Relaxed point defects in Y7ScO12 (C2/c)

Each is one defect in a periodic cell, named by the atoms that it adds and removes. Nearby atoms may have rearranged, and its site needn't be the most stable one. Unless it was free, the lattice is the bulk crystal's, which may come from another functional.

One O vacancy (O47Sc4Y28, charge +1, atomic moments summing to 0.5 μB), relaxed in r2SCAN:
79
Lattice="-7.4133 0 7.4506 0 -10.5176 0 7.42 0 7.4553" pbc="T T T"
Y 1.602 -2.648 1.633
O 0.278 -9.006 1.694
O -0.314 -1.375 1.814
Y -1.853 -8.189 1.864
O 0.041 -4.306 1.946
Y -1.868 -3.004 1.892
Y 2.154 -7.976 2.184
O -2.049 -6.585 3.417
Y 0.28 -10.506 3.499
O 2.089 -1.438 3.476
O 1.701 -6.33 3.639
Y -3.694 -0.01 3.719
O -1.682 -9.455 3.789
O 2.061 -9.191 4.049
Y -0.275 -5.283 3.951
O -2.084 -3.829 3.983
Y 5.293 -2.599 5.334
Y -2.101 -7.885 5.351
O 3.965 -6.732 5.434
O -3.456 -1.488 5.438
O -4.011 -9.157 5.518
O 3.389 -3.881 5.528
O -0.057 -0.946 5.484
Y 1.858 -7.573 5.599
O 0.327 -3.881 5.637
Y -5.553 -2.333 5.588
Y 1.857 -2.229 5.591
O -0.241 -6.732 5.743
O -3.672 -6.237 5.709
O 3.78 -0.947 5.688
Y -1.574 -2.603 5.825
O 1.667 -9.187 7.129
O -5.746 -4.01 7.145
O -1.623 -9.094 7.202
Y 3.956 -5.274 7.225
O 5.772 -3.793 7.203
Y -3.422 -0.032 7.226
O 5.424 -9.443 7.379
Sc 7.286 -5.126 7.433
O -1.993 -4.194 7.372
Y -7.402 -0.002 7.446
O 2.012 -6.32 7.528
Y 0.016 -5.259 7.454
O -5.397 -1.087 7.53
Sc 0.008 -0.004 7.453
Y 3.439 -10.492 7.677
Y -3.899 -5.195 7.659
O 1.631 -1.43 7.706
O 5.752 -6.552 7.773
O -1.649 -1.335 7.771
Y 1.591 -7.916 9.063
O -3.752 -9.598 9.235
O 3.652 -4.308 9.225
O 0.256 -3.792 9.175
Y -1.843 -8.293 9.309
O -3.439 -6.651 9.302
O -0.325 -6.638 9.274
Y -1.83 -2.934 9.323
O 0.065 -9.572 9.412
O 4.03 -1.376 9.364
O 3.469 -9.037 9.469
O -3.928 -3.777 9.462
Y 2.115 -2.637 9.559
O 2.093 -6.698 10.906
O -2.033 -1.333 10.864
Y 0.288 -5.24 10.964
O 1.708 -1.066 11.115
Y -3.704 -5.258 11.173
Sc 3.722 -5.245 11.166
Sc -3.681 -0.017 11.187
O -1.684 -4.218 11.269
O -2.07 -9.08 11.434
Y -0.263 -0.021 11.406
O 2.057 -3.938 11.502
Y 1.895 -7.539 12.93
O 0.03 -6.214 13.022
O 0.34 -9.137 13.085
O -0.236 -1.488 13.2
Y -1.57 -7.868 13.29

One Y vacancy (O48Sc4Y27, charge -3), loosely relaxed in r2SCAN:
79
Lattice="-7.4133 0 7.4506 0 -10.5176 0 7.42 0 7.4553" pbc="T T T"
Y 1.553 -2.593 1.634
O 0.044 -4.39 1.95
Y -1.847 -3.032 1.875
O 0.198 -8.845 1.951
Y 2.097 -7.914 2.105
O -0.333 -1.562 2.2
O -2.068 -6.605 3.395
Y 0.263 -10.461 3.469
O 2.131 -1.414 3.496
O 1.714 -6.31 3.676
Y 3.71 -5.259 3.727
Sc 3.709 -0.001 3.727
O -1.734 -9.474 3.835
Y -0.288 -5.315 3.932
O -2.085 -3.865 3.991
O 2.108 -9.177 4.086
Y -2.12 -7.886 5.336
Y 5.322 -2.603 5.349
O 3.985 -6.72 5.428
O -3.402 -1.46 5.388
O 3.372 -3.893 5.543
O -0.039 -0.925 5.505
O -4.023 -9.126 5.551
Y 1.896 -7.58 5.601
O 0.329 -3.886 5.628
Y -5.574 -2.285 5.647
Y 1.867 -2.213 5.579
O -0.236 -6.746 5.748
O -3.622 -6.192 5.686
O 3.779 -0.968 5.705
Y -1.568 -2.595 5.801
O 1.647 -9.181 7.147
O -5.773 -3.963 7.13
O -1.608 -9.068 7.2
Y 4.014 -5.284 7.227
O 5.775 -3.812 7.209
Y -3.443 -0.032 7.224
O 5.158 -9.252 7.321
O -2.012 -4.197 7.36
O 2.017 -6.321 7.545
Y 0.003 -5.257 7.452
Sc 7.419 -5.258 7.454
Sc 0.002 0 7.451
O -5.153 -1.264 7.582
Y 3.447 -10.486 7.68
O -5.77 -6.705 7.694
Y -4.01 -5.232 7.676
O 1.612 -1.448 7.705
O 5.778 -6.553 7.774
O -1.642 -1.336 7.758
Y 1.572 -7.922 9.106
O -3.774 -9.548 9.198
O 3.627 -4.327 9.218
O 0.241 -3.77 9.157
Y -1.862 -8.303 9.327
Y 5.577 -8.231 9.256
O -0.324 -6.629 9.273
Y -1.892 -2.937 9.303
O 0.043 -9.592 9.398
O -3.367 -6.624 9.36
O 4.029 -1.391 9.354
O 3.407 -9.057 9.515
O -3.98 -3.799 9.477
Y 2.126 -2.632 9.567
O -2.103 -1.34 10.818
O 2.091 -6.652 10.913
Y 0.293 -5.203 10.972
O 1.738 -1.043 11.067
Sc 3.713 -5.259 11.18
O -1.708 -4.206 11.228
Y 3.711 0 11.18
O -2.127 -9.105 11.409
Y -0.257 -0.054 11.437
O 2.074 -3.913 11.508
O 0.339 -8.955 12.705
Y 1.85 -7.485 13.029
O -0.039 -6.126 12.954
O -0.194 -1.673 12.953
Y -1.545 -7.924 13.268

One Y vacancy (O48Sc4Y27, charge -2, atomic moments summing to 0.9 μB), loosely relaxed in r2SCAN:
79
Lattice="-7.4133 0 7.4506 0 -10.5176 0 7.42 0 7.4553" pbc="T T T"
Y 1.554 -2.624 1.656
O 0.2 -8.857 1.942
O 0.045 -4.39 1.949
Y -1.848 -3.041 1.878
Y 2.099 -7.91 2.107
O -0.319 -1.563 2.207
O -2.064 -6.6 3.398
Y 0.266 -10.458 3.489
O 2.131 -1.416 3.5
O 1.714 -6.311 3.673
Y 3.71 -5.257 3.727
Sc 3.709 0.001 3.728
O -1.733 -9.473 3.837
Y -0.282 -5.311 3.938
O -2.087 -3.863 3.991
O 2.106 -9.177 4.081
Y -2.117 -7.88 5.338
Y 5.319 -2.608 5.345
O 3.98 -6.717 5.428
O -3.424 -1.461 5.403
O 3.373 -3.89 5.549
O -0.04 -0.93 5.51
O -4.03 -9.126 5.55
Y 1.89 -7.581 5.599
O 0.324 -3.885 5.633
Y -5.585 -2.301 5.619
Y 1.858 -2.223 5.584
O -0.236 -6.744 5.747
O -3.623 -6.193 5.685
O 3.78 -0.956 5.706
Y -1.572 -2.597 5.8
O 1.65 -9.184 7.147
O -5.768 -3.953 7.139
O -1.61 -9.067 7.2
Y 4 -5.285 7.227
O 5.779 -3.82 7.21
Y -3.422 -0.02 7.216
O 5.157 -9.239 7.321
O -2.009 -4.192 7.361
O 2.014 -6.324 7.543
Y 0.002 -5.259 7.452
Sc 7.419 -5.258 7.454
Sc 0.002 0 7.452
O -5.151 -1.28 7.583
Y 3.425 -10.497 7.688
O -5.775 -6.696 7.695
Y -3.994 -5.234 7.676
O 1.615 -1.451 7.704
O 5.773 -6.565 7.765
O -1.645 -1.334 7.757
Y 1.577 -7.919 9.103
O -3.775 -9.561 9.199
O 3.629 -4.323 9.218
O 0.241 -3.773 9.156
Y -1.854 -8.293 9.318
Y 5.589 -8.216 9.285
O -0.319 -6.632 9.273
Y -1.886 -2.937 9.306
O 0.045 -9.587 9.394
O -3.369 -6.626 9.358
O 4.034 -1.391 9.353
O 3.429 -9.056 9.501
O -3.976 -3.8 9.475
Y 2.121 -2.637 9.567
O -2.102 -1.339 10.823
O 2.093 -6.655 10.912
Y 0.288 -5.204 10.966
O 1.737 -1.044 11.067
Sc 3.713 -5.259 11.179
O -1.708 -4.206 11.231
Y 3.713 -0.001 11.18
O -2.126 -9.099 11.404
Y -0.261 -0.06 11.416
O 2.071 -3.917 11.507
O 0.324 -8.953 12.696
Y 1.854 -7.475 13.027
O -0.04 -6.127 12.953
O -0.196 -1.661 12.961
Y -1.55 -7.893 13.248

One Sc vacancy (O48Sc3Y28, charge -3), relaxed in r2SCAN:
79
Lattice="-7.4133 0 7.4506 0 -10.5176 0 7.42 0 7.4553" pbc="T T T"
O 0.243 -9.02 1.724
O -0.319 -1.312 1.803
Y -1.805 -3.015 1.889
O 0.138 -4.012 2.299
O -2.008 -6.596 3.401
Y 0.279 -10.491 3.483
O 2.097 -1.404 3.461
O 1.681 -6.333 3.638
Sc -3.704 -5.261 3.726
Y -3.704 -0.002 3.726
O -1.693 -9.472 3.823
Y -0.275 -5.253 3.965
O 2.053 -9.201 4.066
O -2.139 -3.844 4.057
Y -2.121 -7.856 5.332
O 3.92 -6.735 5.391
Y 5.28 -2.609 5.364
O -3.442 -1.448 5.438
O -4.013 -9.137 5.496
O 3.334 -3.868 5.457
O -0.076 -0.95 5.489
Y 1.865 -7.565 5.577
O -3.616 -6.199 5.636
Y -5.542 -2.323 5.609
Y 1.842 -2.231 5.553
O 0.305 -3.866 5.685
O 3.744 -0.938 5.673
O -0.242 -6.751 5.765
Y 5.788 -7.863 5.859
Y -1.615 -2.634 5.86
O 1.676 -9.2 7.122
Y -3.432 -10.499 7.212
O -1.612 -9.072 7.206
Y 4.013 -5.23 7.246
O -5.402 -3.775 7.15
O 5.453 -3.527 7.283
O 5.407 -9.554 7.396
O -1.999 -4.223 7.397
O 2.01 -6.297 7.508
Y 0.005 -5.261 7.453
O -5.395 -0.967 7.509
Y -7.412 -0.003 7.45
Sc 0.006 -0.002 7.453
O -5.44 -6.995 7.623
Y -4.001 -5.29 7.659
O 1.624 -1.449 7.701
Y 3.445 -0.024 7.692
O 5.412 -6.748 7.755
O -1.664 -1.322 7.784
Y 1.626 -7.887 9.045
Y -5.778 -2.658 9.044
O 0.254 -3.771 9.141
O -3.731 -9.584 9.231
O -0.293 -6.655 9.221
Y 5.552 -8.2 9.296
O 3.628 -4.323 9.27
Y -1.855 -2.958 9.33
O 0.087 -9.573 9.417
Y -1.83 -8.289 9.353
O -3.323 -6.653 9.448
O 4.024 -1.385 9.41
O 3.453 -9.075 9.467
Y -5.269 -7.914 9.543
O -3.91 -3.787 9.515
Y 2.133 -2.666 9.574
O 2.151 -6.678 10.848
O -2.042 -1.321 10.839
Y 0.286 -5.269 10.942
O 1.704 -1.05 11.083
Y -3.7 -5.261 11.179
Sc -3.701 -0.002 11.178
O -1.669 -4.189 11.268
O -2.086 -9.119 11.444
Y -0.268 -0.032 11.424
O 2.02 -3.927 11.505
O -0.127 -6.509 12.608
Y 1.816 -7.506 13.016
O 0.33 -9.21 13.105
O -0.232 -1.502 13.181

One Sc vacancy (O48Sc3Y28, charge -2, atomic moments summing to 0.8 μB), relaxed in r2SCAN:
79
Lattice="-7.4133 0 7.4506 0 -10.5176 0 7.42 0 7.4553" pbc="T T T"
O 0.25 -9.014 1.717
O -0.32 -1.31 1.804
Y -1.816 -3.001 1.915
O 0.131 -4.006 2.288
O -2.016 -6.593 3.401
Y 0.28 -10.49 3.492
O 2.097 -1.403 3.468
O 1.68 -6.329 3.635
Sc -3.704 -5.262 3.725
Y -3.705 -0.003 3.726
O -1.691 -9.469 3.82
Y -0.276 -5.256 3.97
O 2.052 -9.199 4.065
O -2.136 -3.845 4.055
Y -2.113 -7.867 5.338
Y 5.277 -2.601 5.341
O 3.92 -6.736 5.394
O -3.444 -1.451 5.438
O -4.009 -9.139 5.498
O 3.349 -3.872 5.476
O -0.071 -0.948 5.49
Y 1.861 -7.569 5.582
O -3.621 -6.207 5.641
Y -5.54 -2.315 5.604
Y 1.841 -2.23 5.56
O 0.308 -3.868 5.681
O 3.747 -0.939 5.674
Y 5.784 -7.88 5.849
O -0.242 -6.748 5.762
Y -1.608 -2.626 5.857
O 1.673 -9.199 7.124
Y -3.431 -10.506 7.215
O -1.613 -9.076 7.207
Y 3.991 -5.256 7.247
O -5.417 -3.778 7.157
O 5.444 -3.536 7.29
O 5.406 -9.544 7.396
O -1.997 -4.217 7.393
O 2.006 -6.304 7.513
Y 0.006 -5.26 7.453
O -5.396 -0.977 7.51
Y -7.411 -0.001 7.45
Sc 0.006 -0.002 7.453
O -5.433 -6.985 7.616
O 5.428 -6.744 7.749
Y -3.981 -5.266 7.659
O 1.624 -1.447 7.699
Y 3.441 -0.017 7.691
O -1.662 -1.322 7.782
Y 1.621 -7.896 9.05
O 0.252 -3.773 9.145
Y -5.772 -2.641 9.057
O -3.736 -9.582 9.232
O -0.297 -6.653 9.224
Y -1.828 -8.292 9.346
Y 5.551 -8.206 9.302
O 3.633 -4.316 9.266
Y -1.85 -2.952 9.324
O 0.083 -9.574 9.415
O -3.338 -6.65 9.43
O 4.021 -1.383 9.408
O 3.455 -9.072 9.469
O -3.909 -3.786 9.511
Y -5.266 -7.922 9.564
Y 2.125 -2.656 9.567
O -2.039 -1.322 10.84
O 2.148 -6.678 10.852
Y 0.289 -5.267 10.936
O 1.702 -1.054 11.085
Y -3.701 -5.26 11.178
Sc -3.701 -0.003 11.178
O -1.668 -4.194 11.269
O -2.086 -9.119 11.438
Y -0.268 -0.031 11.414
O 2.028 -3.929 11.505
O -0.119 -6.516 12.617
Y 1.828 -7.521 12.99
O 0.332 -9.211 13.101
O -0.239 -1.507 13.189

One interstitial O atom (O49Sc4Y28, charge -1, atomic moments summing to 0.9 μB), loosely relaxed in r2SCAN:
81
Lattice="-7.4133 0 7.4506 0 -10.5176 0 7.42 0 7.4553" pbc="T T T"
O 0.238 -9.084 1.709
Y -1.83 -8.199 1.862
O 0.102 -4.337 1.936
O -0.215 -1.438 1.971
O -2.018 -6.592 3.411
Y 0.311 -10.5 3.522
O 2.131 -1.441 3.457
O 1.72 -6.319 3.638
Sc -3.662 -5.255 3.719
Y -3.694 -10.497 3.762
O -1.676 -9.459 3.825
Y -0.259 -5.271 3.935
O 2.069 -9.175 4.023
O -2.071 -3.845 3.978
Y -2.079 -7.877 5.359
O 3.983 -6.746 5.425
Y 5.287 -2.572 5.435
O -3.44 -1.483 5.453
O -0.038 -0.961 5.511
O -3.992 -9.145 5.56
Y 1.887 -7.59 5.581
Y -5.54 -7.529 5.587
O 0.34 -3.885 5.63
O 3.403 -3.875 5.564
Y -5.533 -2.33 5.591
Y 1.871 -2.225 5.574
O 3.685 -0.864 5.579
O -0.215 -6.737 5.74
O -3.614 -6.222 5.682
Y -1.571 -2.627 5.824
O 1.67 -9.204 7.113
O -5.688 -3.952 7.125
O 5.893 -4.007 7.104
O -1.596 -9.104 7.2
Y 4.04 -5.319 7.216
Y -3.425 -0.041 7.241
O 5.387 -9.326 7.366
Sc -7.371 -5.3 7.434
Y 0.042 -5.265 7.448
O -1.972 -4.216 7.376
O 2.047 -6.34 7.523
O -5.422 -1.083 7.53
Y 7.251 -0.139 7.497
Sc 0.047 -0.01 7.456
O 5.329 -1.487 7.564
Y 3.538 -0.038 7.649
O -5.732 -6.731 7.688
Y -3.946 -5.261 7.675
O 1.686 -1.462 7.708
O 5.813 -6.609 7.786
O -1.645 -1.347 7.784
Y 1.633 -7.933 9.059
Y -5.772 -2.656 9.083
O -3.751 -9.555 9.192
O 3.689 -4.311 9.185
O 0.282 -3.796 9.168
Y 5.632 -3.035 9.196
Y -1.826 -8.294 9.309
O -0.286 -6.651 9.252
Y -1.819 -2.954 9.342
O 0.098 -9.583 9.409
O -3.36 -6.651 9.375
O 3.492 -9.071 9.473
Y -5.293 -7.924 9.538
O -3.907 -3.801 9.472
O 4.047 -1.391 9.502
Y 2.149 -2.669 9.567
O 2.115 -6.722 10.921
O -2.023 -1.339 10.872
Y 0.312 -5.258 10.958
O 1.735 -1.068 11.091
Y -3.667 -5.26 11.186
Sc -3.694 -0.011 11.157
O -1.663 -4.214 11.273
O -2.041 -9.087 11.405
Y -0.244 -0.034 11.402
O 2.085 -3.95 11.492
O -0.001 -6.246 12.928
O 0.331 -9.182 13.102
O -0.184 -1.524 13.127
Y -1.543 -7.878 13.263

One interstitial Y atom (O48Sc4Y29, charge +3), loosely relaxed in r2SCAN:
81
Lattice="-7.4133 0 7.4506 0 -10.5176 0 7.42 0 7.4553" pbc="T T T"
Y 1.603 -2.649 1.627
O 0.388 -9.157 1.676
Y -1.572 -8.402 1.835
O -0.31 -1.399 1.803
O 0.04 -4.321 1.949
O -2.119 -6.574 3.39
O 2.098 -1.441 3.469
Y 0.336 -0.036 3.514
O 1.696 -6.328 3.64
Y -3.694 -10.516 3.732
O -1.652 -9.465 3.788
Y -0.228 -5.271 3.963
O -2.052 -3.78 4.011
O 2.062 -9.189 4.062
Sc -3.666 -4.954 4.176
Y -2.092 -7.901 5.365
O 3.964 -6.687 5.385
O 3.391 -3.804 5.37
O -3.447 -1.479 5.402
O -4.018 -9.123 5.517
O -0.055 -0.968 5.485
Y 1.877 -7.593 5.573
Y -5.588 -7.513 5.623
Y 1.861 -2.212 5.575
O -0.213 -6.743 5.745
O 0.355 -3.898 5.658
O 3.781 -0.925 5.69
Y 5.799 -7.9 5.832
O -3.639 -6.197 5.753
Y -1.553 -2.595 5.857
Y 4.014 -5.102 6.926
O 1.603 -9.216 7.127
O -5.775 -3.948 7.113
O -1.632 -9.101 7.187
O 5.788 -3.802 7.16
Y -3.436 -0.031 7.217
O 5.466 -9.507 7.41
O -1.994 -4.232 7.36
Y -7.368 -0.069 7.409
Sc -0.047 -0.07 7.404
Y -0.001 -5.265 7.463
Sc -7.382 -5.226 7.45
O -5.382 -1.097 7.518
O 2.158 -6.376 7.643
Y 3.439 -10.501 7.653
O -5.835 -6.693 7.723
Y -3.994 -5.241 7.724
O 1.638 -1.443 7.699
O -1.676 -1.35 7.749
O 5.515 -6.628 7.883
Y 1.31 -8.147 9.025
O -3.779 -9.593 9.211
O 3.666 -4.361 9.214
O 0.273 -3.815 9.172
Y -1.932 -8.325 9.315
O -3.394 -6.654 9.344
O -0.337 -6.691 9.269
Y 5.584 -3.009 9.29
Y -1.84 -2.944 9.301
O -0.067 -9.706 9.384
O 3.471 -8.859 9.416
Y 3.665 -6.551 9.371
O -3.937 -3.773 9.434
O 4.028 -1.357 9.355
Y 2.101 -2.608 9.549
Y -5.266 -7.919 9.563
O -2.047 -1.329 10.836
O 2.122 -6.676 10.899
Y 0.256 -5.253 10.957
Y -3.697 -5.255 11.09
O 1.711 -1.021 11.084
O -1.683 -4.209 11.234
Sc -3.704 -0.009 11.17
O -2.097 -9.085 11.446
Y -0.299 -0.032 11.417
O 2.049 -3.901 11.541
Y -2.093 -2.562 12.728
O -0.094 -6.228 12.974
Y 1.85 -2.278 13.05
O 0.318 -9.135 13.086
O -0.229 -1.484 13.165

One interstitial Y atom (O48Sc4Y29, charge +2, atomic moments summing to 0.8 μB), loosely relaxed in r2SCAN:
81
Lattice="-7.4133 0 7.4506 0 -10.5176 0 7.42 0 7.4553" pbc="T T T"
Y 1.6 -2.653 1.619
O 0.371 -9.151 1.672
Y -1.62 -8.384 1.832
O -0.304 -1.397 1.788
O 0.047 -4.316 1.939
O -1.989 -6.638 3.399
O 2.098 -1.443 3.464
Y 0.324 -0.036 3.504
O 1.703 -6.332 3.637
Y -3.701 -10.5 3.723
O -1.656 -9.492 3.787
Y -0.22 -5.273 3.95
O -1.985 -3.742 3.95
O 2.057 -9.193 4.059
Sc -3.652 -4.799 4.418
Y -2.072 -7.915 5.364
O 3.959 -6.71 5.369
O 3.39 -3.814 5.365
O -3.441 -1.453 5.389
O -4.019 -9.139 5.523
O -0.054 -0.97 5.482
Y 1.886 -7.598 5.58
Y -5.594 -7.537 5.626
Y -5.553 -2.294 5.584
Y 1.86 -2.218 5.573
O 0.357 -3.897 5.66
O 3.782 -0.928 5.689
Y 5.787 -7.903 5.84
O -0.19 -6.749 5.758
O -3.632 -6.302 5.785
Y -1.566 -2.609 5.85
Y 4.016 -5.131 6.938
O 1.616 -9.222 7.114
O -5.792 -3.953 7.115
O 5.813 -3.813 7.133
O -1.624 -9.117 7.187
Y -3.43 -0.035 7.209
O 5.458 -9.513 7.393
Sc -7.388 -5.226 7.449
O -1.966 -4.248 7.376
Y -7.372 -0.068 7.408
Sc -0.04 -0.07 7.404
Y 0.024 -5.269 7.464
O -5.378 -1.101 7.51
Y 3.439 -10.483 7.649
O -5.842 -6.692 7.729
O 2.173 -6.37 7.688
Y -3.989 -5.241 7.7
O -1.674 -1.359 7.747
O 1.635 -1.435 7.692
O 5.483 -6.613 7.91
Y 1.344 -8.121 9.023
O 3.64 -4.245 9.043
O -3.779 -9.597 9.209
O -0.355 -6.687 9.241
O 0.269 -3.815 9.172
Y -1.92 -8.326 9.306
O -3.396 -6.66 9.34
Y -1.834 -2.955 9.297
Y 5.577 -2.996 9.261
O 4.029 -1.324 9.346
O -0.051 -9.701 9.382
O 3.491 -8.815 9.432
O -3.938 -3.776 9.424
Y 2.097 -2.607 9.532
Y -5.274 -7.919 9.555
Y 3.657 -6.38 9.583
O -2.047 -1.332 10.833
O 1.97 -6.819 10.907
Y 0.238 -5.275 10.956
Y -3.699 -5.261 11.086
O 1.712 -1.021 11.086
O -1.691 -4.216 11.228
Sc -3.704 -0.009 11.168
O -2.095 -9.088 11.443
Y -0.293 -0.034 11.411
O 1.991 -3.911 11.498
Y -2.093 -2.576 12.727
O -0.117 -6.237 12.987
O 0.305 -9.148 13.093
O -0.227 -1.49 13.161

One interstitial Sc atom (O48Sc5Y28, charge +2, atomic moments summing to 0.8 μB), loosely relaxed in r2SCAN:
81
Lattice="-7.4133 0 7.4506 0 -10.5176 0 7.42 0 7.4553" pbc="T T T"
Y 1.605 -2.651 1.62
O 0.361 -9.14 1.677
Y -1.643 -8.363 1.834
O -0.308 -1.403 1.796
O 0.055 -4.326 1.941
O -2.109 -6.598 3.363
O 2.097 -1.44 3.467
Y 0.321 -0.029 3.506
O 1.697 -6.33 3.638
Y -3.697 -10.503 3.723
O -1.659 -9.477 3.79
Y -0.24 -5.278 3.95
O -1.993 -3.761 3.963
O 2.058 -9.188 4.063
Sc -3.679 -4.942 4.186
Y -2.095 -7.904 5.358
O 3.956 -6.702 5.382
O 3.393 -3.821 5.392
O -3.44 -1.454 5.39
O -4.026 -9.138 5.517
O -0.058 -0.974 5.483
Y 1.885 -7.595 5.58
Y -5.547 -2.299 5.579
Y 1.859 -2.221 5.576
O -0.203 -6.75 5.746
O 0.357 -3.906 5.653
O 3.78 -0.928 5.693
Y 5.789 -7.898 5.844
O -3.635 -6.28 5.768
Y -1.575 -2.621 5.841
Y 4.002 -5.151 6.987
O 1.621 -9.213 7.125
O -5.791 -3.951 7.114
O -1.632 -9.106 7.184
O 5.798 -3.818 7.156
Y -3.432 -0.034 7.211
O 5.457 -9.511 7.396
Sc -7.381 -5.222 7.447
O -1.969 -4.246 7.375
Y -7.37 -0.061 7.412
Sc -0.038 -0.063 7.41
Y 0.018 -5.269 7.464
O -5.378 -1.098 7.515
Y 3.438 -10.487 7.65
O -5.834 -6.696 7.712
O 2.19 -6.37 7.723
Y -3.984 -5.239 7.685
O -1.675 -1.353 7.747
O 1.636 -1.438 7.696
O 5.463 -6.616 7.919
Y 1.381 -8.095 9.037
O -3.776 -9.592 9.211
O 3.664 -4.374 9.187
O 0.268 -3.807 9.159
Y -1.912 -8.32 9.309
O -3.394 -6.653 9.336
O -0.339 -6.683 9.257
Y 5.582 -3.018 9.284
Y -1.838 -2.949 9.295
O 4.027 -1.35 9.343
O -0.04 -9.683 9.386
O 3.5 -8.792 9.442
O -3.937 -3.776 9.426
Sc 3.673 -6.434 9.53
Y 2.106 -2.621 9.543
Y -5.275 -7.916 9.553
O -2.048 -1.333 10.839
O 2.111 -6.708 10.868
Y 0.256 -5.258 10.946
Y -3.701 -5.257 11.095
O 1.714 -1.024 11.076
O -1.685 -4.211 11.227
Sc -3.703 -0.008 11.17
O -2.094 -9.084 11.447
Y -0.292 -0.033 11.411
O 1.976 -3.891 11.5
Y -2.093 -2.582 12.74
O -0.102 -6.237 12.969
O 0.312 -9.139 13.086
Y 1.838 -7.517 13.062
O -0.223 -1.491 13.164

O in place of one Y atom (O49Sc4Y27, charge +1, atomic moments summing to 1.7 μB), loosely relaxed in r2SCAN:
80
Lattice="-7.4133 0 7.4506 0 -10.5176 0 7.42 0 7.4553" pbc="T T T"
Y 1.588 -2.645 1.615
O 0.272 -9.037 1.721
O -0.294 -1.379 1.788
Y -1.868 -8.241 1.918
O 0.072 -4.323 1.993
O -2.112 -6.484 3.268
O 2.118 -1.454 3.47
Y 0.307 -0.001 3.491
O -1.688 -9.628 3.682
O 1.621 -6.365 3.745
Y 3.684 -5.229 3.748
Y -3.72 -10.453 3.764
Y -0.35 -5.283 3.907
O -2.075 -3.785 3.945
O 2.098 -9.213 4.023
O 3.982 -6.746 5.438
Y 5.328 -2.615 5.361
O -3.466 -1.492 5.439
O -0.014 -0.987 5.496
O -4.138 -9.214 5.575
Y 1.975 -7.651 5.578
Y -5.468 -7.485 5.556
O -3.751 -5.946 5.602
O 0.309 -3.98 5.638
O 3.408 -3.891 5.562
Y 1.881 -2.279 5.562
O 3.775 -0.963 5.679
Y -1.601 -2.609 5.802
O -1.494 -7.983 5.897
O -0.442 -7.041 5.916
O -1.441 -8.819 7.018
O 1.699 -9.229 7.117
O -5.747 -3.924 7.145
Y 4.003 -5.286 7.247
O 5.813 -3.842 7.201
Y -3.478 0 7.18
Y -7.379 -10.488 7.442
O 5.431 -9.459 7.393
O -2.001 -4.159 7.391
Sc 0.138 -0.108 7.443
O 1.962 -6.326 7.46
Sc -7.394 -5.274 7.45
Y -0.004 -5.19 7.542
O -5.372 -1.055 7.536
Y 3.489 -10.509 7.688
O -5.74 -6.687 7.695
Y -3.971 -5.216 7.702
O 1.643 -1.462 7.688
O 5.778 -6.596 7.808
O -1.644 -1.227 7.751
Y 1.575 -7.901 9.045
O -3.699 -9.514 9.164
O 3.621 -4.265 9.174
O 0.234 -3.752 9.163
O -0.007 -9.552 9.342
O -0.333 -6.612 9.275
Y 5.565 -2.996 9.303
Y -1.865 -2.891 9.322
Y -1.874 -8.219 9.426
O -3.402 -6.604 9.42
O 4.028 -1.369 9.367
O 3.437 -9.03 9.453
Y -5.297 -7.895 9.548
O -3.949 -3.768 9.475
Y 2.127 -2.618 9.576
O 2.063 -6.677 10.883
O -2.026 -1.309 10.867
Y 0.268 -5.224 10.984
Sc 3.668 -5.23 11.12
O 1.686 -1.038 11.095
O -1.714 -4.187 11.247
Sc -3.684 -0.023 11.185
O -2.072 -9.056 11.449
Y -0.258 -0.002 11.404
O 2.011 -3.9 11.476
O -0.029 -6.198 12.963
Y 1.859 -2.315 13.037
O 0.336 -9.111 13.077
O -0.233 -1.456 13.199
Y -1.539 -7.863 13.319

O in place of one Y atom (O49Sc4Y27, charge -1), loosely relaxed in r2SCAN:
80
Lattice="-7.4133 0 7.4506 0 -10.5176 0 7.42 0 7.4553" pbc="T T T"
Y 1.584 -2.643 1.612
O 0.289 -9.024 1.705
O -0.288 -1.391 1.763
Y -1.875 -8.219 1.949
O 0.067 -4.323 2.003
O -2.075 -6.458 3.223
Y 0.261 -10.505 3.479
O -1.717 -9.742 3.529
O 2.112 -1.449 3.471
O 1.631 -6.352 3.721
Sc -3.704 -5.292 3.731
Y 3.68 -5.236 3.743
Y -3.71 -10.44 3.764
Y -0.379 -5.322 3.917
O 2.09 -9.203 4.035
O -2.059 -3.772 3.967
O 3.959 -6.743 5.43
Y 5.324 -2.611 5.364
O -3.457 -1.495 5.446
O -0.022 -0.983 5.494
O -4.198 -9.247 5.579
Y 1.913 -7.631 5.59
Y -5.439 -7.464 5.566
O -3.853 -5.898 5.635
O 3.405 -3.881 5.556
Y 1.868 -2.263 5.568
O 0.315 -3.963 5.653
O 3.774 -0.958 5.679
Y -1.591 -2.606 5.816
O -1.281 -8.116 5.851
O -0.339 -6.983 6.007
O 1.707 -9.219 7.122
O -1.391 -8.9 7.099
Y -3.46 -10.488 7.16
O -5.777 -3.902 7.153
O 5.807 -3.83 7.203
Y 4.006 -5.287 7.254
Y -7.378 -10.475 7.442
O 5.424 -9.458 7.385
O -2.003 -4.149 7.4
Sc 0.104 -0.068 7.433
O 1.989 -6.311 7.496
Sc -7.408 -5.278 7.454
Y -0.018 -5.213 7.521
O -5.363 -1.045 7.535
Y 3.484 -10.507 7.697
O -5.767 -6.681 7.725
O 5.774 -6.596 7.75
Y -3.99 -5.218 7.657
O 1.637 -1.45 7.684
O -1.635 -1.24 7.768
Y 1.575 -7.899 9.052
O -3.713 -9.522 9.167
O 3.626 -4.255 9.17
O 0.224 -3.758 9.161
O -0.332 -6.609 9.292
Y 5.559 -3.005 9.318
Y -1.868 -2.896 9.321
O 4.013 -1.386 9.35
O 0.025 -9.556 9.379
O 3.422 -9.022 9.448
Y -1.86 -8.227 9.37
O -3.391 -6.61 9.413
O -3.951 -3.762 9.483
Y -5.293 -7.892 9.557
Y 2.124 -2.629 9.572
O 2.066 -6.69 10.882
O -2.031 -1.311 10.872
Y 0.291 -5.22 10.989
O 1.675 -1.048 11.095
Sc -3.695 -0.009 11.175
O -1.712 -4.187 11.253
Y -0.257 -10.508 11.41
O -2.088 -9.056 11.426
O 1.998 -3.884 11.464
O -0.026 -6.188 12.958
Y 1.867 -2.315 13.031
O 0.306 -9.104 13.078
O -0.234 -1.455 13.201
Y -1.548 -7.856 13.307
